Relaxed structures: I41/amd TaBO4(100) on I41/amd NbBO4(100)

1 cell of TaBO4(100) on 1 of NbBO4(100), with [001] along [001]; the film is strained by +0.2% and −0.1% in the plane and +0.3% along its normal. The learned potential PET-MAD placed the film on the substrate, for up to three pairs of terminations. DFT then relaxed up to 6 Å on each side of the interface, with the rest of the substrate held and the rest of the film rigid, and the same atoms of each slab alone.

The interface (24 B, 12 Nb, 96 O and 12 Ta atoms), relaxed in r2SCAN+rVV10:
144
Lattice="5.4821 0 0 0 6.2162 0 0 0 50.4" pbc="T T F"
O 5.195 0 7.022
O 4.399 3.107 7.023
O 3.123 1.085 7.972
O 0.99 2.02 7.972
B 5.462 3.105 7.991
O 0.988 4.192 7.97
O 3.123 5.128 7.97
B 4.133 6.214 7.992
Nb 2.829 3.107 8.146
Nb 1.283 6.213 8.145
O 5.015 6.214 9.248
O 4.579 3.106 9.25
O 2.346 3.109 10.105
O 1.768 6.215 10.105
Nb 5.471 0 11.223
O 3.688 1.111 11.231
O 0.425 1.996 11.232
B 1.376 3.107 11.227
Nb 4.123 3.108 11.224
O 0.425 4.22 11.232
O 3.688 5.104 11.232
B 2.736 6.215 11.227
O 1.783 0 12.334
O 2.329 3.108 12.334
O 5.07 0 13.22
O 4.524 3.108 13.22
Nb 1.371 0 14.331
B 4.112 0 14.331
O 3.153 1.111 14.331
O 0.958 1.997 14.331
B 0 3.108 14.331
Nb 2.741 3.108 14.331
O 0.958 4.219 14.331
O 3.153 5.105 14.331
O 5.07 0 15.443
O 4.524 3.108 15.443
O 1.783 0 16.328
O 2.329 3.108 16.328
Nb 0 0 17.439
B 2.741 0 17.439
O 3.7 1.111 17.439
O 0.412 1.997 17.439
B 1.371 3.108 17.439
Nb 4.112 3.108 17.439
O 0.412 4.219 17.439
O 3.7 5.105 17.439
O 1.783 0 18.55
O 2.329 3.108 18.55
O 5.07 0 19.436
O 4.524 3.108 19.436
Nb 1.37 0 20.55
B 4.112 0 20.547
O 3.154 1.11 20.547
O 0.957 1.998 20.547
B 0 3.108 20.547
Nb 2.741 3.108 20.55
O 0.957 4.218 20.547
O 3.154 5.106 20.547
O 5.068 0 21.657
O 4.525 3.109 21.657
O 1.783 0 22.547
O 2.328 3.109 22.547
B 2.74 0.001 23.658
Nb 5.48 0.001 23.656
O 3.698 1.111 23.656
O 0.413 1.999 23.656
B 1.371 3.109 23.658
Nb 4.113 3.109 23.657
O 0.414 4.219 23.656
O 3.698 5.107 23.656
O 1.784 0.001 24.768
O 2.327 3.109 24.768
O 5.071 0.001 25.654
O 4.522 3.109 25.654
Ta 1.369 0.001 26.762
B 4.109 0.001 26.763
O 3.151 1.112 26.761
O 0.96 1.998 26.761
B 0.002 3.109 26.763
Ta 2.742 3.109 26.762
O 0.96 4.22 26.761
O 3.151 5.106 26.761
O 5.07 0.001 27.872
O 4.523 3.109 27.872
O 1.781 0.001 28.754
O 2.329 3.109 28.754
B 2.741 0.001 29.865
Ta 5.481 0.001 29.865
O 3.7 1.112 29.865
O 0.411 1.998 29.865
B 1.37 3.109 29.865
Ta 4.111 3.109 29.865
O 0.41 4.22 29.865
O 3.7 5.107 29.865
O 1.778 0.001 30.972
O 2.332 3.11 30.973
O 5.073 0.002 31.859
O 4.519 3.108 31.859
Ta 1.369 0.001 32.97
B 4.111 0.001 32.97
O 3.147 1.106 32.972
O 0.962 2.003 32.971
Ta 2.741 3.109 32.97
B 5.481 3.109 32.97
O 0.963 4.215 32.97
O 3.148 5.112 32.969
O 5.073 0.002 34.082
O 4.519 3.109 34.082
O 1.778 0 34.968
O 2.332 3.11 34.968
Ta 0 0.001 36.08
B 2.74 0.001 36.08
O 3.704 1.107 36.079
O 0.407 2.004 36.079
B 1.37 3.109 36.08
Ta 4.11 3.109 36.08
O 0.406 4.214 36.081
O 3.704 5.112 36.081
O 1.778 0.001 37.191
O 2.332 3.11 37.191
O 5.073 0.002 38.078
O 4.519 3.108 38.078
Ta 1.381 0.001 39.187
B 4.114 0.001 39.182
O 3.161 1.113 39.177
O 0.95 1.997 39.176
Ta 2.731 3.11 39.187
B 5.479 3.108 39.182
O 0.95 4.221 39.176
O 3.161 5.105 39.175
O 5.084 0.002 40.303
O 4.509 3.107 40.303
O 1.831 0 41.155
O 2.283 3.108 41.156
Ta 0.089 0.001 42.256
Ta 4.025 3.107 42.256
O 3.738 1.087 42.44
O 0.377 2.021 42.437
B 1.393 3.108 42.428
O 0.375 4.195 42.437
O 3.739 5.129 42.439
B 2.721 6.215 42.429
O 1.661 0 43.387
O 2.452 3.11 43.388

The strained slab of I41/amd TaBO4(100) alone (12 B, 48 O and 12 Ta atoms), relaxed in r2SCAN+rVV10:
72
Lattice="5.4821 0 0 0 6.2162 0 0 0 32" pbc="T T F"
O 5.195 0.002 7.147
O 4.394 3.11 7.147
B 4.132 0.003 8.104
O 3.107 1.086 8.086
O 1 2.027 8.086
B 5.457 3.111 8.104
O 1 4.194 8.086
O 3.107 5.135 8.086
Ta 1.291 0.003 8.267
Ta 2.816 3.111 8.267
O 5.018 0.002 9.368
O 4.572 3.111 9.368
O 1.757 0.003 10.221
O 2.349 3.111 10.221
B 2.736 0.003 11.346
Ta 5.468 0.003 11.339
O 3.689 1.116 11.345
O 0.417 1.998 11.345
B 1.371 3.111 11.346
Ta 4.121 3.111 11.339
O 0.417 4.224 11.345
O 3.689 5.106 11.345
O 1.776 0.003 12.447
O 2.33 3.111 12.447
O 5.071 0.004 13.333
O 4.517 3.11 13.333
Ta 1.367 0.003 14.445
B 4.109 0.003 14.445
O 3.145 1.108 14.446
O 0.96 2.005 14.445
Ta 2.739 3.111 14.445
B 5.479 3.111 14.445
O 0.961 4.217 14.444
O 3.146 5.114 14.444
O 5.071 0.003 15.556
O 4.517 3.111 15.556
O 1.776 0.002 16.443
O 2.33 3.112 16.443
B 2.738 0.003 17.554
Ta 5.48 0.003 17.554
O 3.702 1.109 17.554
O 0.405 2.006 17.553
B 1.368 3.111 17.554
Ta 4.108 3.111 17.554
O 0.404 4.216 17.555
O 3.701 5.113 17.555
O 1.776 0.003 18.666
O 2.33 3.111 18.666
O 5.071 0.004 19.552
O 4.517 3.11 19.552
O 3.159 5.107 20.65
Ta 1.378 0.003 20.662
B 4.112 0.002 20.656
O 3.159 1.114 20.651
O 0.948 1.999 20.65
Ta 2.729 3.111 20.661
B 5.477 3.11 20.657
O 0.947 4.223 20.65
O 5.082 0.004 21.778
O 4.507 3.109 21.777
O 1.829 0.002 22.629
O 2.281 3.11 22.63
Ta 0.087 0.003 23.731
Ta 4.023 3.109 23.73
B 2.719 0 23.904
O 3.736 1.088 23.914
O 0.374 2.023 23.911
B 1.391 3.109 23.903
O 0.373 4.197 23.911
O 3.737 5.131 23.913
O 1.659 0.001 24.862
O 2.45 3.111 24.863
